Relaxed surfaces of Nb3Ti2GaO13 (P2/m)

Miller indices refer to the conventional cell with roughly a = 12.7 Å, b = 3.8 Å, c = 10.3 Å, beta = 100.9°. A slab's termination, or an adsorbate's site, needn't be the most stable one. Unless it was free, the lattice is the bulk crystal's, which may come from another functional.

A (001) slab (2 Ga, 6 Nb, 26 O and 4 Ti atoms), relaxed in r2SCAN:
38
Lattice="3.7885 0 0 0 12.7095 0 0 0 23.2017" pbc="T T F"
O 1.894 6.029 7.44
O 0 8.335 7.423
O 1.894 10.761 7.443
O 1.894 1.96 7.49
O 0 4.29 7.508
O 0 12.394 7.592
Ga 0 10.289 7.719
Ti 1.894 3.725 7.838
Ti 1.894 0.06 7.915
Nb 0 6.54 7.863
O 1.894 3.826 9.626
O 0 6.52 9.636
O 0 10.205 9.613
O 1.894 0.08 9.71
Nb 0 10.193 11.395
Nb 1.894 0.123 11.644
O 1.894 1.987 11.601
Nb 1.894 3.851 11.558
O 0 4.345 11.56
O 1.894 6.015 11.575
O 0 8.342 11.601
O 1.894 10.668 11.627
O 0 12.339 11.642
Nb 0 6.491 11.807
O 1.894 3.894 13.491
O 1.894 0.148 13.576
O 0 6.478 13.589
O 0 10.164 13.565
Ti 1.894 3.914 15.287
Nb 0 10.143 15.339
Ti 1.894 0.249 15.364
Ga 0 6.394 15.483
O 0 4.289 15.609
O 1.894 2.014 15.711
O 0 12.393 15.693
O 1.894 5.922 15.759
O 0 8.348 15.779
O 1.894 10.655 15.761

A (001) slab with H2O added as an adsorbate (4 Ga, 2 H, 12 Nb, 53 O and 8 Ti atoms), relaxed in r2SCAN with the first 48 atoms held:
79
Lattice="7.577 0 0 0 12.7095 0 0 0 23.2017" pbc="T T F"
O 1.894 1.96 6.24
O 5.683 1.96 6.24
O 1.894 6.029 6.19
O 5.683 6.029 6.19
O 0 8.335 6.173
O 3.788 8.335 6.173
O 1.894 10.761 6.193
O 5.683 10.761 6.193
O 0 4.29 6.258
O 3.788 4.29 6.258
O 0 12.394 6.342
O 3.788 12.394 6.342
Ga 0 10.289 6.469
Ga 3.788 10.289 6.469
Ti 1.894 3.725 6.588
Ti 5.683 3.725 6.588
Nb 0 6.54 6.613
Nb 3.788 6.54 6.613
Ti 1.894 0.06 6.665
Ti 5.683 0.06 6.665
O 1.894 3.826 8.376
O 5.683 3.826 8.376
O 0 6.52 8.386
O 3.788 6.52 8.386
O 0 10.205 8.363
O 3.788 10.205 8.363
O 1.894 0.08 8.46
O 5.683 0.08 8.46
Nb 0 10.193 10.145
Nb 3.788 10.193 10.145
Nb 1.894 3.851 10.308
Nb 5.683 3.851 10.308
O 0 4.345 10.31
O 3.788 4.345 10.31
O 1.894 6.015 10.325
O 5.683 6.015 10.325
Nb 1.894 0.123 10.394
Nb 5.683 0.123 10.394
O 1.894 1.987 10.351
O 5.683 1.987 10.351
O 0 8.342 10.351
O 3.788 8.342 10.351
O 1.894 10.668 10.377
O 5.683 10.668 10.377
O 0 12.339 10.392
O 3.788 12.339 10.392
Nb 0 6.491 10.557
Nb 3.788 6.491 10.557
O 1.887 3.921 12.234
O 5.683 3.894 12.245
O 1.907 0.121 12.335
O 5.672 0.153 12.317
O 3.787 6.51 12.338
O 7.571 6.473 12.343
O 7.571 10.115 12.321
O 3.808 10.177 12.306
Ti 1.93 3.929 14.029
Ti 5.628 3.902 14.042
Ti 5.698 0.249 14.103
Nb 0.008 10.078 14.09
Nb 3.799 10.206 14.077
Ti 1.793 0.256 14.156
Ga 7.561 6.345 14.229
Ga 3.782 6.554 14.227
O 1.747 2.025 14.426
O 3.777 3.994 14.36
O 7.565 4.407 14.423
O 7.552 12.368 14.405
O 5.757 1.996 14.484
O 2.011 5.905 14.5
O 5.547 5.896 14.504
O 0.007 8.27 14.538
O 1.884 10.635 14.483
O 5.718 10.603 14.52
O 3.852 12.36 14.477
O 3.786 8.419 14.573
H 3.061 0.026 16.301
O 2.105 0.156 16.408
H 1.996 1.079 16.663

A (001) slab with H2O added as an adsorbate (4 Ga, 2 H, 12 Nb, 53 O and 8 Ti atoms), relaxed in r2SCAN with the first 48 atoms held:
79
Lattice="7.577 0 0 0 12.7095 0 0 0 23.2017" pbc="T T F"
O 1.894 1.96 6.24
O 5.683 1.96 6.24
O 1.894 6.029 6.19
O 5.683 6.029 6.19
O 0 8.335 6.173
O 3.788 8.335 6.173
O 1.894 10.761 6.193
O 5.683 10.761 6.193
O 0 4.29 6.258
O 3.788 4.29 6.258
O 0 12.394 6.342
O 3.788 12.394 6.342
Ga 0 10.289 6.469
Ga 3.788 10.289 6.469
Ti 1.894 3.725 6.588
Ti 5.683 3.725 6.588
Nb 0 6.54 6.613
Nb 3.788 6.54 6.613
Ti 1.894 0.06 6.665
Ti 5.683 0.06 6.665
O 1.894 3.826 8.376
O 5.683 3.826 8.376
O 0 6.52 8.386
O 3.788 6.52 8.386
O 0 10.205 8.363
O 3.788 10.205 8.363
O 1.894 0.08 8.46
O 5.683 0.08 8.46
Nb 0 10.193 10.145
Nb 3.788 10.193 10.145
Nb 1.894 3.851 10.308
Nb 5.683 3.851 10.308
O 0 4.345 10.31
O 3.788 4.345 10.31
O 1.894 6.015 10.325
O 5.683 6.015 10.325
Nb 1.894 0.123 10.394
Nb 5.683 0.123 10.394
O 1.894 1.987 10.351
O 5.683 1.987 10.351
O 0 8.342 10.351
O 3.788 8.342 10.351
O 1.894 10.668 10.377
O 5.683 10.668 10.377
O 0 12.339 10.392
O 3.788 12.339 10.392
Nb 0 6.491 10.557
Nb 3.788 6.491 10.557
O 1.888 3.893 12.242
O 5.691 3.891 12.242
O 1.893 0.147 12.321
O 5.682 0.146 12.321
O 0.001 6.464 12.341
O 3.789 6.51 12.339
O 3.805 10.173 12.296
O 7.561 10.136 12.356
Ti 1.94 3.889 14.041
Ti 5.639 3.889 14.041
Ti 1.863 0.236 14.11
Ti 5.712 0.237 14.109
Nb 0.01 10.09 14.141
Nb 3.791 10.208 14.067
Ga 0.004 6.326 14.221
Ga 3.791 6.542 14.226
O 3.792 3.992 14.345
O 0.003 4.388 14.417
O 7.576 12.368 14.436
O 1.808 1.986 14.467
O 5.771 1.985 14.471
O 2.023 5.887 14.509
O 5.561 5.889 14.509
O 0.008 8.249 14.54
O 1.895 10.651 14.463
O 5.682 10.662 14.519
O 3.788 12.382 14.451
O 3.796 8.419 14.578
O 7.523 10.117 16.57
H 7.52 9.16 16.703
H 6.624 10.404 16.765

A (001) slab with NH3 added as an adsorbate (4 Ga, 3 H, 1 N, 12 Nb, 52 O and 8 Ti atoms), relaxed in r2SCAN with the first 48 atoms held:
80
Lattice="7.577 0 0 0 12.7095 0 0 0 23.2017" pbc="T T F"
O 1.894 1.96 6.24
O 5.683 1.96 6.24
O 1.894 6.029 6.19
O 5.683 6.029 6.19
O 0 8.335 6.173
O 3.788 8.335 6.173
O 1.894 10.761 6.193
O 5.683 10.761 6.193
O 0 4.29 6.258
O 3.788 4.29 6.258
O 0 12.394 6.342
O 3.788 12.394 6.342
Ga 0 10.289 6.469
Ga 3.788 10.289 6.469
Ti 1.894 3.725 6.588
Ti 5.683 3.725 6.588
Nb 0 6.54 6.613
Nb 3.788 6.54 6.613
Ti 1.894 0.06 6.665
Ti 5.683 0.06 6.665
O 1.894 3.826 8.376
O 5.683 3.826 8.376
O 0 6.52 8.386
O 3.788 6.52 8.386
O 0 10.205 8.363
O 3.788 10.205 8.363
O 1.894 0.08 8.46
O 5.683 0.08 8.46
Nb 0 10.193 10.145
Nb 3.788 10.193 10.145
Nb 1.894 3.851 10.308
Nb 5.683 3.851 10.308
O 0 4.345 10.31
O 3.788 4.345 10.31
O 1.894 6.015 10.325
O 5.683 6.015 10.325
Nb 1.894 0.123 10.394
Nb 5.683 0.123 10.394
O 1.894 1.987 10.351
O 5.683 1.987 10.351
O 0 8.342 10.351
O 3.788 8.342 10.351
O 1.894 10.668 10.377
O 5.683 10.668 10.377
O 0 12.339 10.392
O 3.788 12.339 10.392
Nb 0 6.491 10.557
Nb 3.788 6.491 10.557
O 1.899 3.847 12.226
O 5.668 3.914 12.231
O 1.893 0.125 12.329
O 5.685 0.143 12.321
O 3.774 6.543 12.337
O 0.006 10.191 12.287
O 3.79 10.165 12.32
O 0.024 6.459 12.363
Ti 1.977 3.766 14.029
Ti 5.651 3.906 14.033
Ti 1.857 0.178 14.117
Ti 5.709 0.247 14.116
Nb 0.01 10.138 14.057
Nb 3.798 10.211 14.088
Ga 3.744 6.574 14.213
O 3.734 3.732 14.323
Ga 0.247 6.312 14.293
O 7.535 4.346 14.369
O 0.112 8.341 14.444
O 1.735 1.9 14.52
O 5.792 1.964 14.487
O 2.084 5.795 14.513
O 5.7 10.581 14.523
O 1.891 10.686 14.522
O 7.558 12.331 14.452
O 3.811 12.355 14.461
O 5.337 5.747 14.592
O 3.742 8.417 14.612
H 6.356 6.239 16.252
N 7.366 6.382 16.295
H 0.012 7.272 16.72
H 0.224 5.621 16.8

A (001) slab with NH3 added as an adsorbate (4 Ga, 3 H, 1 N, 12 Nb, 52 O and 8 Ti atoms), relaxed in r2SCAN with the first 48 atoms held:
80
Lattice="7.577 0 0 0 12.7095 0 0 0 23.2017" pbc="T T F"
O 1.894 1.96 6.24
O 5.683 1.96 6.24
O 1.894 6.029 6.19
O 5.683 6.029 6.19
O 0 8.335 6.173
O 3.788 8.335 6.173
O 1.894 10.761 6.193
O 5.683 10.761 6.193
O 0 4.29 6.258
O 3.788 4.29 6.258
O 0 12.394 6.342
O 3.788 12.394 6.342
Ga 0 10.289 6.469
Ga 3.788 10.289 6.469
Ti 1.894 3.725 6.588
Ti 5.683 3.725 6.588
Nb 0 6.54 6.613
Nb 3.788 6.54 6.613
Ti 1.894 0.06 6.665
Ti 5.683 0.06 6.665
O 1.894 3.826 8.376
O 5.683 3.826 8.376
O 0 6.52 8.386
O 3.788 6.52 8.386
O 0 10.205 8.363
O 3.788 10.205 8.363
O 1.894 0.08 8.46
O 5.683 0.08 8.46
Nb 0 10.193 10.145
Nb 3.788 10.193 10.145
Nb 1.894 3.851 10.308
Nb 5.683 3.851 10.308
O 0 4.345 10.31
O 3.788 4.345 10.31
O 1.894 6.015 10.325
O 5.683 6.015 10.325
Nb 1.894 0.123 10.394
Nb 5.683 0.123 10.394
O 1.894 1.987 10.351
O 5.683 1.987 10.351
O 0 8.342 10.351
O 3.788 8.342 10.351
O 1.894 10.668 10.377
O 5.683 10.668 10.377
O 0 12.339 10.392
O 3.788 12.339 10.392
Nb 0 6.491 10.557
Nb 3.788 6.491 10.557
O 1.897 3.937 12.235
O 5.679 3.889 12.248
O 1.892 0.108 12.325
O 5.681 0.153 12.318
O 3.796 6.477 12.344
O 7.575 6.512 12.339
O 3.796 10.117 12.32
O 7.571 10.168 12.307
Ti 1.851 3.949 14.027
Ti 5.731 3.894 14.044
Ti 5.668 0.237 14.101
Nb 3.792 10.089 14.088
Nb 0.001 10.21 14.075
Ti 1.953 0.281 14.17
Ga 3.822 6.353 14.229
Ga 0 6.56 14.226
O 2.019 2.04 14.406
O 0.003 4.005 14.363
O 3.797 4.412 14.427
O 3.811 12.354 14.42
O 7.543 12.364 14.431
O 5.605 1.989 14.495
O 1.774 5.917 14.504
O 5.814 5.898 14.509
O 3.807 8.279 14.547
O 1.914 10.592 14.525
O 5.663 10.625 14.529
O 7.563 8.422 14.583
N 1.87 0.167 16.444
H 2.684 0.632 16.828
H 1.042 0.654 16.763
H 1.842 11.925 16.788

A (001) slab (4 Ga, 12 Nb, 52 O and 8 Ti atoms), relaxed in r2SCAN with the first 48 atoms held:
76
Lattice="7.577 0 0 0 12.7095 0 0 0 23.2017" pbc="T T F"
O 1.894 1.96 6.24
O 5.683 1.96 6.24
O 1.894 6.029 6.19
O 5.683 6.029 6.19
O 0 8.335 6.173
O 3.788 8.335 6.173
O 1.894 10.761 6.193
O 5.683 10.761 6.193
O 0 4.29 6.258
O 3.788 4.29 6.258
O 0 12.394 6.342
O 3.788 12.394 6.342
Ga 0 10.289 6.469
Ga 3.788 10.289 6.469
Ti 1.894 3.725 6.588
Ti 5.683 3.725 6.588
Nb 0 6.54 6.613
Nb 3.788 6.54 6.613
Ti 1.894 0.06 6.665
Ti 5.683 0.06 6.665
O 1.894 3.826 8.376
O 5.683 3.826 8.376
O 0 6.52 8.386
O 3.788 6.52 8.386
O 0 10.205 8.363
O 3.788 10.205 8.363
O 1.894 0.08 8.46
O 5.683 0.08 8.46
Nb 0 10.193 10.145
Nb 3.788 10.193 10.145
Nb 1.894 3.851 10.308
Nb 5.683 3.851 10.308
O 0 4.345 10.31
O 3.788 4.345 10.31
O 1.894 6.015 10.325
O 5.683 6.015 10.325
Nb 1.894 0.123 10.394
Nb 5.683 0.123 10.394
O 1.894 1.987 10.351
O 5.683 1.987 10.351
O 0 8.342 10.351
O 3.788 8.342 10.351
O 1.894 10.668 10.377
O 5.683 10.668 10.377
O 0 12.339 10.392
O 3.788 12.339 10.392
Nb 0 6.491 10.557
Nb 3.788 6.491 10.557
O 1.887 3.894 12.24
O 5.69 3.895 12.24
O 1.892 0.141 12.324
O 5.686 0.141 12.322
O 0.002 6.474 12.342
O 3.786 6.508 12.337
O 0 10.134 12.326
O 3.786 10.181 12.312
Ti 1.938 3.9 14.041
Ti 5.641 3.901 14.039
Ti 1.866 0.239 14.114
Ti 5.71 0.24 14.114
Nb 0 10.098 14.096
Nb 3.788 10.205 14.085
Ga 7.573 6.343 14.23
Ga 3.785 6.539 14.228
O 3.789 4.009 14.343
O 7.575 4.393 14.412
O 0.002 12.361 14.44
O 3.788 12.379 14.448
O 1.809 1.986 14.464
O 5.767 1.986 14.464
O 2.011 5.891 14.501
O 5.563 5.897 14.494
O 7.576 8.286 14.533
O 1.879 10.642 14.515
O 5.698 10.643 14.514
O 3.787 8.414 14.562
